Relaxed structures from a DFT study of the aqueous equilibrium [TaO(C2H4NO2)(OH)2(H2O)] + C2H5NO2 ⇌ [TaO(C2H4NO2)2(OH)(H2O)] + H2O; ligand, in any protonation state: glycinate

They can include metastable forms and fragments. Learned potentials proposed many of the starting structures.

A dissolved species (4 C, 11 H, 2 N, 7 O and 1 Ta atoms, singlet), relaxed in B3LYP-D4 in a continuum of water:
25
pbc="F F F"
Ta -0.469 0.162 -0.368
N 0.701 0.292 -2.351
C 2.004 0.959 -2.24
C 2.514 0.777 -0.822
O 1.597 0.41 0.026
O 3.683 0.987 -0.511
H 0.819 -0.673 -2.673
H 0.106 0.747 -3.047
H 1.879 2.04 -2.408
H 2.739 0.581 -2.964
N -0.14 0.288 1.911
C -1.379 0.299 2.702
C -2.463 -0.417 1.918
O -3.513 -0.784 2.442
O -2.191 -0.579 0.658
H 0.427 1.118 2.101
H 0.442 -0.512 2.175
H -1.251 -0.161 3.691
H -1.71 1.339 2.848
O -0.933 1.86 -0.437
O -1.567 -0.704 -1.8
O 0.332 -2.031 -0.036
H -2.413 -1.039 -1.469
H 1.093 -2.211 0.54
H -0.305 -2.748 0.116

A dissolved species (4 C, 11 H, 2 N, 7 O and 1 Ta atoms, singlet), relaxed in B3LYP-D4 in a continuum of water:
25
pbc="F F F"
Ta -0.238 0.202 -1.618
N 0.859 -1.52 -0.274
C -0.08 -2.607 0.034
C -1.234 -2.63 -0.961
O -1.394 -1.547 -1.666
O -1.976 -3.607 -1.052
H 1.239 -1.117 0.585
H 1.659 -1.882 -0.798
H -0.529 -2.437 1.025
H 0.399 -3.596 0.054
N 0.833 1.823 1.695
C -0.58 2.243 1.855
C -1.557 1.312 1.145
O -1.051 0.506 0.273
O -2.752 1.375 1.424
H 1.012 0.921 2.154
H 1.093 1.722 0.671
H -0.69 3.247 1.42
H -0.826 2.297 2.923
O 1.193 1.447 -0.966
O -1.389 1.236 -2.494
O 0.845 -0.397 -3.122
H 1.464 2.512 2.124
H 2.063 1.445 -1.39
H 1.637 -0.95 -3.042

A dissolved species (4 C, 13 H, 2 N, 8 O and 1 Ta atoms, singlet), relaxed in B3LYP-D4 in a continuum of water:
28
pbc="F F F"
Ta -0.71 -0.425 0.992
N -0.515 -1.945 -0.73
C -0.05 -3.285 -0.346
C 0.731 -3.172 0.949
O 0.585 -2.04 1.562
O 1.423 -4.098 1.376
H -1.419 -1.985 -1.204
H 0.133 -1.517 -1.397
H -0.918 -3.934 -0.154
H 0.565 -3.759 -1.124
N 0.136 2.075 -1.916
C 1.129 2.585 -0.941
C 1.761 1.465 -0.113
O 1.113 0.362 -0.044
O 2.836 1.696 0.455
H -0.339 2.854 -2.388
H 0.586 1.509 -2.645
H 1.904 3.153 -1.469
H 0.609 3.264 -0.249
O 0.158 0.192 2.714
O -2.191 -1.189 1.591
O -1.569 0.451 -0.668
O -1.386 1.693 1.56
H -0.607 1.463 -1.44
H 0.738 -0.484 3.092
H -2.503 0.689 -0.581
H -0.836 2.044 2.281
H -1.363 2.338 0.834

A dissolved species (4 C, 9 H, 2 N, 6 O and 1 Ta atoms, singlet), relaxed in B3LYP-D4 in a continuum of water:
22
pbc="F F F"
Ta 0.903 0.488 -0.687
N 1.53 -0.614 1.199
C 1.495 -2.085 1.062
C 0.598 -2.474 -0.104
O 0.237 -3.629 -0.292
O 0.281 -1.477 -0.887
H 0.912 -0.315 1.962
H 2.467 -0.298 1.469
H 1.148 -2.574 1.982
H 2.505 -2.457 0.835
N -1.339 0.61 0.318
C -2.205 1.419 -0.553
C -1.671 1.452 -1.977
O -0.406 1.111 -2.114
O -2.359 1.81 -2.921
H -1.704 -0.343 0.385
H -1.347 0.985 1.269
H -2.205 2.464 -0.202
H -3.249 1.074 -0.566
O 1.252 2.088 0.338
O 2.381 0.396 -1.651
H 0.776 2.367 1.135

A dissolved species with 12 outer waters (4 C, 35 H, 2 N, 19 O and 1 Ta atoms, singlet), relaxed in B3LYP-D4 in a continuum of water:
61
pbc="F F F"
Ta -0.636 0.204 0.25
N 0.235 -0.064 -1.863
C 1.641 0.335 -2.001
C 2.298 0.217 -0.646
O 1.478 0.165 0.349
O 3.528 0.204 -0.503
H 0.147 -1.065 -2.08
H -0.353 0.434 -2.533
H 1.701 1.393 -2.299
H 2.18 -0.265 -2.747
N 0.023 0.422 2.431
C -1.071 0.557 3.4
C -2.321 -0.058 2.808
O -3.287 -0.403 3.495
O -2.297 -0.175 1.518
H 0.656 1.239 2.48
H 0.593 -0.403 2.657
H -0.836 0.093 4.368
H -1.285 1.623 3.576
O -0.798 1.957 0.089
O -2.135 -0.454 -0.971
O -0.171 -2.003 0.639
H -2.953 -0.54 -0.456
H 0.508 -2.202 1.339
H -0.955 -2.619 0.763
O -4.394 -2.63 2.187
H -4.106 -1.799 2.629
H -5.133 -2.364 1.618
O -2.255 -3.629 0.716
H -3.029 -3.254 1.201
H -2.463 -3.53 -0.238
O 1.65 -2.163 2.578
H 1.768 -2.953 3.126
H 2.56 -1.858 2.329
O 0.155 3.725 -1.778
H -0.145 3.304 -2.618
H -0.183 3.125 -1.072
O 3.737 2.824 0.808
H 3.41 3.257 -0.021
H 3.866 1.894 0.546
O 4.082 -1.133 1.89
H 4.775 -1.78 1.688
H 3.948 -0.631 1.053
O 2.834 3.99 -1.509
H 3.252 3.55 -2.264
H 1.856 3.86 -1.642
O -2.294 -2.959 -2.013
H -2.961 -3.009 -2.712
H -2.244 -2.006 -1.744
O 1.644 2.837 2.581
H 2.411 2.831 1.953
H 2.041 2.97 3.455
O 0.496 -3.132 -1.927
H 0.477 -2.866 -0.987
H -0.457 -3.223 -2.138
O -2.875 0.981 -3.172
H -2.624 0.451 -2.372
H -3.172 0.328 -3.822
O -0.804 2.527 -4.089
H -1.549 1.944 -3.795
H -0.166 1.928 -4.506

A dissolved species with 12 outer waters (4 C, 35 H, 2 N, 19 O and 1 Ta atoms, singlet), relaxed in B3LYP-D4 in a continuum of water:
61
pbc="F F F"
Ta 0.187 0.613 0.327
N 1.449 1.084 -1.555
C 2.867 1.336 -1.267
C 3.233 0.539 -0.033
O 2.219 0.235 0.718
O 4.391 0.223 0.245
H 1.366 0.273 -2.174
H 1.024 1.871 -2.05
H 3.011 2.4 -1.025
H 3.524 1.077 -2.108
N 0.476 0.215 2.581
C -0.748 0.343 3.383
C -1.953 0.163 2.481
O -3.091 0.014 2.939
O -1.698 0.208 1.214
H 1.19 0.873 2.903
H 0.885 -0.722 2.689
H -0.784 -0.379 4.211
H -0.811 1.354 3.811
O 0.13 2.358 0.681
O -1 0.343 -1.266
O 0.334 -1.657 0.261
H -1.912 0.007 -1.101
H 0.774 -2.148 1.011
H -0.451 -2.176 -0.079
O 2.233 3.299 2.249
H 2.908 2.611 2.148
H 1.489 2.99 1.685
O 4.201 -2.436 1.326
H 4.169 -2.935 0.474
H 4.324 -1.502 1.057
O -4.909 0.5 0.874
H -4.333 0.283 1.643
H -4.729 1.457 0.707
O 1.69 -2.584 2.323
H 2.633 -2.568 1.997
H 1.549 -3.465 2.699
O -3.525 -0.786 -1.051
H -4.053 -0.796 -1.863
H -4.084 -0.327 -0.365
O -1.891 3.83 -0.537
H -1.833 3.433 -1.436
H -1.182 3.363 -0.038
O -1.707 -2.901 -0.915
H -2.438 -2.246 -0.848
H -1.335 -2.719 -1.804
O 4.018 -3.747 -1.119
H 3.282 -3.219 -1.517
H 3.669 -4.647 -1.036
O -0.442 -1.638 -3.122
H -0.806 -1.422 -3.992
H -0.626 -0.854 -2.549
O -4.325 3.173 0.503
H -3.441 3.4 0.11
H -4.968 3.683 -0.01
O 2.076 -2.032 -1.943
H 1.353 -2.033 -2.603
H 1.59 -1.894 -1.103
O -1.518 2.433 -2.929
H -1.332 1.627 -2.384
H -2.319 2.221 -3.43

A dissolved species with 12 outer waters (4 C, 35 H, 2 N, 19 O and 1 Ta atoms, singlet), relaxed in B3LYP-D4 in a continuum of water:
61
pbc="F F F"
Ta -1.09 -0.189 -1.693
N 0.584 -1.391 -0.42
C 0.3 -2.831 -0.419
C -1.156 -3.098 -0.765
O -1.801 -2.113 -1.316
O -1.672 -4.198 -0.552
H 0.573 -1.026 0.535
H 1.521 -1.21 -0.784
H 0.539 -3.314 0.539
H 0.898 -3.329 -1.198
N 0.043 1.917 1.326
C -1.389 2.231 1.521
C -2.303 1.167 0.93
O -1.732 0.203 0.284
O -3.518 1.268 1.095
H 0.312 1.039 1.841
H 0.242 1.775 0.308
H -1.618 3.189 1.033
H -1.598 2.332 2.595
O 0.144 1.375 -1.421
O -2.552 0.52 -2.43
O -0.154 -0.767 -3.281
H 0.632 2.683 1.671
H 1.06 1.258 -1.717
H 0.783 -1.104 -3.294
O 2.448 -1.454 -3.427
H 2.873 -1.764 -2.613
H 2.773 -0.528 -3.559
O 3.04 1.162 -3.979
H 2.132 1.407 -4.293
H 3.203 1.729 -3.21
O -4.373 3.781 -0.142
H -3.968 3.584 -1.02
H -4.171 2.991 0.391
O -3.27 3.156 -2.61
H -3.12 2.18 -2.56
H -2.359 3.498 -2.733
O 3.751 -1.539 4.771
H 4.566 -1.023 4.675
H 3.496 -1.794 3.849
O -1.71 -1.8 2.478
H -1.614 -2.777 2.378
H -1.913 -1.458 1.591
O 0.632 -0.447 2.694
H -0.212 -0.968 2.712
H 0.867 -0.256 3.636
O -1.473 -4.564 2.225
H -0.594 -4.874 2.491
H -1.475 -4.628 1.246
O -0.508 3.532 -2.966
H 0.035 4.305 -2.75
H -0.269 2.841 -2.3
O 0.456 1.588 -4.817
H 0.123 0.788 -4.357
H 0.109 2.336 -4.285
O 1.492 -0.046 5.266
H 2.356 -0.519 5.171
H 1.724 0.872 5.473
O 2.723 -2.198 2.309
H 3.224 -1.926 1.526
H 1.956 -1.575 2.353

A dissolved species with 12 outer waters (4 C, 35 H, 2 N, 19 O and 1 Ta atoms, singlet), relaxed in B3LYP-D4 in a continuum of water:
61
pbc="F F F"
Ta 0.587 -0.412 -1.006
N 1.554 -2.13 0.369
C 0.934 -3.438 0.116
C -0.385 -3.283 -0.624
O -0.649 -2.094 -1.073
O -1.135 -4.247 -0.797
H 1.45 -1.879 1.361
H 2.559 -2.176 0.19
H 0.754 -4.003 1.043
H 1.585 -4.054 -0.523
N 1.768 1.061 2.336
C 0.449 1.721 2.433
C -0.635 0.99 1.654
O -0.279 -0.011 0.923
O -1.798 1.387 1.768
H 1.727 0.097 2.751
H 2.055 0.977 1.331
H 0.528 2.742 2.034
H 0.149 1.785 3.487
O 2.067 0.742 -0.391
O -0.585 0.689 -1.819
O 1.614 -1.063 -2.495
H 2.481 1.6 2.84
H 2.333 1.495 -0.981
H 2.478 -0.667 -2.786
O 1.326 -1.508 3.325
H 1.901 -1.924 3.983
H 0.421 -1.48 3.732
O -3.048 0.964 -0.676
H -2.728 1.101 0.245
H -2.201 0.831 -1.175
O 3.94 0.209 -3.104
H 3.585 1.11 -2.94
H 4.371 -0.02 -2.251
O -4.161 -1.517 0.057
H -3.809 -0.672 -0.302
H -3.995 -2.191 -0.644
O -3.695 3.509 -1.457
H -3.506 2.581 -1.161
H -4.313 3.862 -0.799
O -2.087 -2.06 1.796
H -1.424 -1.473 1.385
H -2.899 -1.899 1.256
O -3.583 -3.482 -1.825
H -2.711 -3.809 -1.495
H -4.179 -4.243 -1.766
O 0.193 3.012 -3.017
H -0.133 2.162 -2.629
H -0.3 3.708 -2.522
O -1.235 -1.32 4.254
H -1.475 -1.973 4.928
H -1.702 -1.61 3.43
O 2.731 2.611 -2.242
H 1.82 2.871 -2.558
H 3.193 3.435 -2.029
O -1.299 4.838 -1.551
H -1.455 5.676 -2.013
H -2.188 4.403 -1.504
O 4.648 -0.287 -0.409
H 3.71 -0.018 -0.275
H 4.677 -1.229 -0.184
